Relaxed structures: Pnnm PtO2(110) on I41/amd ScVO4(110)

3 cells of PtO2(110) on 2 of ScVO4(110), with [1-10] along [001]; the film is strained by +1.2% and −4.2% in the plane and +0.6% along its normal. The learned potential PET-MAD placed the film on the substrate, for up to three pairs of terminations. DFT then relaxed up to 6 Å on each side of the interface, with the rest of the substrate held and the rest of the film rigid, and the same atoms of each slab alone.

The interface (148 O, 42 Pt, 16 Sc and 16 V atoms), relaxed in r2SCAN+rVV10:
222
Lattice="3.2922 5.1561 0 -8.0754 5.1561 0 0 0 56" pbc="T T F"
O -1.035 4.062 7.35
O -3.426 9.218 7.35
O -1.333 1.105 7.353
O -3.725 6.261 7.353
V -1.192 2.584 8.188
V -3.584 7.74 8.188
Sc -5.231 5.165 8.445
Sc 0.453 5.165 8.445
O -2.611 2.284 9.157
O 0.211 2.877 9.174
O -5.003 7.44 9.157
O -2.18 8.033 9.174
O -3.781 4.738 9.81
O 1.903 4.738 9.81
O -6.685 5.58 9.808
O -1.001 5.58 9.808
V 0.002 0.001 10.713
Sc -4.035 2.58 10.657
V -2.39 5.157 10.713
Sc -6.427 7.736 10.657
O -0.193 1.397 11.64
O -2.193 3.754 11.63
O -2.585 6.553 11.64
O -4.584 8.91 11.63
O -5.047 3.737 12.172
O 0.637 3.737 12.172
O -5.417 6.574 12.169
O 0.267 6.574 12.169
Sc -1.196 2.578 13.097
V -5.234 5.156 13.097
V 0.45 5.156 13.097
Sc -3.587 7.734 13.097
O -6.602 4.733 14.023
O -0.918 4.733 14.023
O -3.865 5.579 14.023
O 1.818 5.579 14.023
O 0.278 2.155 14.567
O -2.67 3.001 14.567
O -2.114 7.311 14.567
O -5.061 8.157 14.567
Sc 0 0 15.492
V -4.038 2.578 15.492
V 1.646 2.578 15.492
Sc -2.392 5.156 15.492
O -4.229 3.997 16.418
O 1.454 3.997 16.418
O -6.237 6.315 16.418
O -0.554 6.315 16.418
O -1.004 1.159 16.962
O -1.388 3.997 16.962
O -3.396 6.315 16.962
O -3.779 9.153 16.962
V -1.196 2.578 17.888
Sc -5.234 5.156 17.888
Sc 0.45 5.156 17.888
V -3.587 7.734 17.888
O -2.564 2.155 18.813
O 0.172 3.001 18.813
O -4.955 7.311 18.813
O -2.219 8.157 18.813
O -3.76 4.733 19.358
O 1.924 4.733 19.358
O -6.707 5.579 19.358
O -1.023 5.579 19.358
V 0 0 20.283
Sc -4.038 2.578 20.283
Sc 1.646 2.578 20.283
V -2.392 5.156 20.283
O -0.183 1.413 21.225
O -2.172 3.744 21.22
O -2.599 6.583 21.193
O -4.604 8.87 21.173
O -4.921 3.79 21.703
O 0.647 3.751 21.782
O -5.459 6.569 21.782
O 0.236 6.554 21.751
Sc -1.182 2.599 22.689
V -5.223 5.128 22.661
V 0.46 5.171 22.694
Sc -3.696 7.687 22.718
O -6.651 4.56 23.432
O -3.871 5.606 23.586
O 1.858 5.66 23.567
O -0.898 4.778 23.652
O -2.106 7.214 24.067
O -2.598 2.929 24.216
O -5.164 8.258 24.208
O 0.188 2.415 24.314
Sc -7.998 5.165 24.86
Sc -2.427 4.955 25.049
V -0.799 7.68 25.038
V 1.597 2.571 25.256
O -6.16 6.11 25.363
O -4.393 4.034 25.557
O 2.112 4.265 26.214
O -0.848 6.302 26.198
O 0.649 2.214 26.992
O -2.088 4.026 26.959
O -4.518 5.969 27.148
O -1.819 1.378 27.698
O -7.156 4.789 27.774
O -4.535 3.128 27.908
Pt -0.786 3 28.181
Pt 2.204 4.695 28.162
Pt -0.492 6.442 28.184
Pt -3.459 4.745 28.283
Pt -6.137 6.439 28.258
Pt -3.177 8.149 28.298
O 0.249 4.618 28.545
O -5.146 8.068 28.648
O -2.414 6.336 28.672
O 0.371 1.881 29.41
O -2.266 3.567 29.424
O -4.965 5.345 29.47
O 2.363 4.971 30.191
O -0.303 6.665 30.194
O -2.992 8.439 30.256
O -0.165 3.95 31.043
O -2.862 5.662 31.085
O -5.554 7.385 31.079
Pt 0.556 2.132 31.402
Pt -2.12 3.839 31.407
Pt -4.822 5.566 31.433
Pt 0.871 5.568 31.401
Pt -1.819 7.279 31.413
Pt -4.527 9.012 31.413
O -1.392 2.027 31.765
O -4.079 3.741 31.77
O -6.787 5.472 31.772
O 2.052 4.456 32.608
O -0.64 6.175 32.608
O -3.331 7.894 32.608
O 0.714 2.369 33.399
O -1.978 4.088 33.399
O -4.67 5.806 33.399
O -1.82 1.359 34.25
O -4.511 3.078 34.25
O -7.203 4.796 34.25
Pt -0.791 2.974 34.608
Pt -3.482 4.693 34.608
Pt 2.2 4.694 34.608
Pt -6.174 6.412 34.608
Pt -0.491 6.412 34.608
Pt -3.183 8.131 34.608
O 0.237 4.591 34.97
O -2.455 6.31 34.97
O -5.147 8.028 34.97
O 0.398 1.865 35.818
O -2.294 3.584 35.818
O -4.986 5.302 35.818
O 2.352 4.934 36.609
O -0.34 6.652 36.609
O -3.032 8.371 36.609
O -0.182 3.923 37.46
O -2.874 5.642 37.46
O -5.566 7.361 37.46
Pt 0.546 2.102 37.818
Pt -2.146 3.821 37.818
Pt -4.838 5.539 37.818
Pt 0.847 5.539 37.818
Pt -1.845 7.258 37.818
Pt -4.537 8.976 37.818
O -1.418 2 38.18
O -4.11 3.718 38.18
O -6.801 5.437 38.18
O 2.035 4.43 39.029
O -0.657 6.148 39.029
O -3.348 7.867 39.029
O 0.697 2.342 39.819
O -1.995 4.061 39.819
O -4.687 5.78 39.819
O -1.837 1.332 40.67
O -4.528 3.051 40.67
O -7.22 4.769 40.67
Pt -0.808 2.948 41.028
Pt -3.5 4.666 41.028
Pt 2.183 4.667 41.028
Pt -6.191 6.385 41.028
Pt -0.509 6.385 41.028
Pt -3.2 8.104 41.028
O 0.22 4.564 41.39
O -2.472 6.283 41.39
O -5.164 8.002 41.39
O 0.381 1.838 42.239
O -2.311 3.557 42.239
O -5.003 5.276 42.239
O 2.334 4.907 43.029
O -0.357 6.626 43.029
O -3.049 8.344 43.029
O -0.2 3.905 43.889
O -2.892 5.624 43.889
O -5.583 7.342 43.889
Pt 0.53 2.082 44.242
Pt -2.162 3.801 44.242
Pt -4.853 5.52 44.242
Pt 0.83 5.519 44.237
Pt -1.861 7.237 44.237
Pt -4.553 8.956 44.237
O -1.433 1.975 44.585
O -4.125 3.694 44.585
O -6.817 5.413 44.585
O 2.026 4.423 45.436
O -0.666 6.142 45.436
O -3.358 7.861 45.436
O 0.689 2.338 46.215
O -2.003 4.057 46.215
O -4.695 5.776 46.215
O -1.843 1.341 47.143
O -4.535 3.059 47.143
O -7.227 4.778 47.143
Pt -0.812 2.955 47.452
Pt -3.504 4.673 47.452
Pt 2.18 4.675 47.469
Pt -6.196 6.392 47.452
Pt -0.512 6.394 47.469
Pt -3.204 8.113 47.469
O 0.223 4.576 47.898
O -2.468 6.295 47.898
O -5.16 8.014 47.898
O 0.389 1.865 48.62
O -2.303 3.584 48.62
O -4.995 5.303 48.62

The strained slab of Pnnm PtO2(110) alone (84 O and 42 Pt atoms), relaxed in r2SCAN+rVV10:
126
Lattice="3.2922 5.1561 0 -8.0754 5.1561 0 0 0 35.84" pbc="T T F"
O 0.748 2.401 7.114
O -1.944 4.12 7.114
O -4.636 5.839 7.114
O -1.768 1.428 7.835
O -4.46 3.147 7.835
O -7.152 4.865 7.835
Pt -0.729 3.056 8.29
Pt -3.421 4.775 8.291
Pt 2.273 4.79 8.307
Pt -6.112 6.494 8.29
Pt -0.419 6.508 8.307
Pt -3.111 8.227 8.307
O 0.306 4.676 8.665
O -2.386 6.395 8.665
O -5.078 8.113 8.665
O 0.46 1.95 9.509
O -2.232 3.668 9.509
O -4.924 5.387 9.509
O 2.397 4.984 10.322
O -0.294 6.702 10.322
O -2.986 8.421 10.322
O -0.14 3.979 11.159
O -2.832 5.698 11.159
O -5.524 7.417 11.159
Pt 0.59 2.157 11.501
Pt -2.102 3.876 11.501
Pt -4.793 5.595 11.501
Pt 0.893 5.595 11.518
Pt -1.798 7.314 11.518
Pt -4.49 9.032 11.518
O -1.367 2.059 11.864
O -4.059 3.778 11.864
O -6.75 5.496 11.864
O 2.086 4.494 12.709
O -0.606 6.213 12.709
O -3.298 7.931 12.709
O 0.747 2.406 13.499
O -1.944 4.125 13.499
O -4.636 5.844 13.499
O -1.786 1.396 14.351
O -4.478 3.115 14.351
O -7.17 4.834 14.351
Pt -0.757 3.012 14.709
Pt -3.449 4.731 14.709
Pt 2.234 4.731 14.709
Pt -6.141 6.449 14.709
Pt -0.458 6.45 14.709
Pt -3.15 8.168 14.709
O 0.27 4.628 15.07
O -2.422 6.347 15.07
O -5.113 8.066 15.07
O 0.431 1.902 15.919
O -2.261 3.621 15.919
O -4.952 5.34 15.919
O 2.385 4.971 16.709
O -0.307 6.69 16.709
O -2.999 8.409 16.709
O -0.149 3.961 17.561
O -2.84 5.68 17.561
O -5.532 7.398 17.561
Pt 0.579 2.139 17.919
Pt -2.113 3.858 17.919
Pt -4.804 5.577 17.919
Pt 0.88 5.577 17.919
Pt -1.811 7.295 17.919
Pt -4.503 9.014 17.919
O -1.384 2.037 18.28
O -4.076 3.756 18.28
O -6.768 5.474 18.28
O 2.069 4.467 19.129
O -0.623 6.186 19.129
O -3.315 7.904 19.129
O 0.73 2.38 19.92
O -1.962 4.098 19.92
O -4.653 5.817 19.92
O -1.803 1.369 20.771
O -4.495 3.088 20.771
O -7.187 4.807 20.771
Pt -0.774 2.985 21.129
Pt -3.466 4.704 21.129
Pt 2.217 4.704 21.129
Pt -6.158 6.422 21.129
Pt -0.475 6.423 21.129
Pt -3.167 8.142 21.129
O 0.253 4.602 21.49
O -2.439 6.32 21.49
O -5.13 8.039 21.49
O 0.414 1.875 22.339
O -2.278 3.594 22.339
O -4.97 5.313 22.339
O 2.368 4.944 23.13
O -0.324 6.663 23.13
O -3.016 8.382 23.13
O -0.166 3.942 23.989
O -2.858 5.661 23.989
O -5.55 7.38 23.989
Pt 0.564 2.12 24.342
Pt -2.128 3.838 24.342
Pt -4.82 5.557 24.342
Pt 0.864 5.556 24.337
Pt -1.828 7.275 24.337
Pt -4.52 8.993 24.337
O -1.4 2.013 24.685
O -4.091 3.731 24.685
O -6.783 5.45 24.685
O 2.059 4.46 25.537
O -0.632 6.179 25.537
O -3.324 7.898 25.537
O 0.722 2.376 26.316
O -1.97 4.095 26.316
O -4.661 5.813 26.316
O -1.81 1.378 27.243
O -4.502 3.097 27.243
O -7.194 4.816 27.243
Pt -0.779 2.992 27.553
Pt -3.47 4.711 27.553
Pt 2.213 4.712 27.57
Pt -6.162 6.429 27.553
Pt -0.478 6.431 27.57
Pt -3.17 8.15 27.57
O 0.257 4.614 27.998
O -2.435 6.332 27.998
O -5.127 8.051 27.998
O 0.422 1.903 28.721
O -2.27 3.622 28.721
O -4.961 5.34 28.721
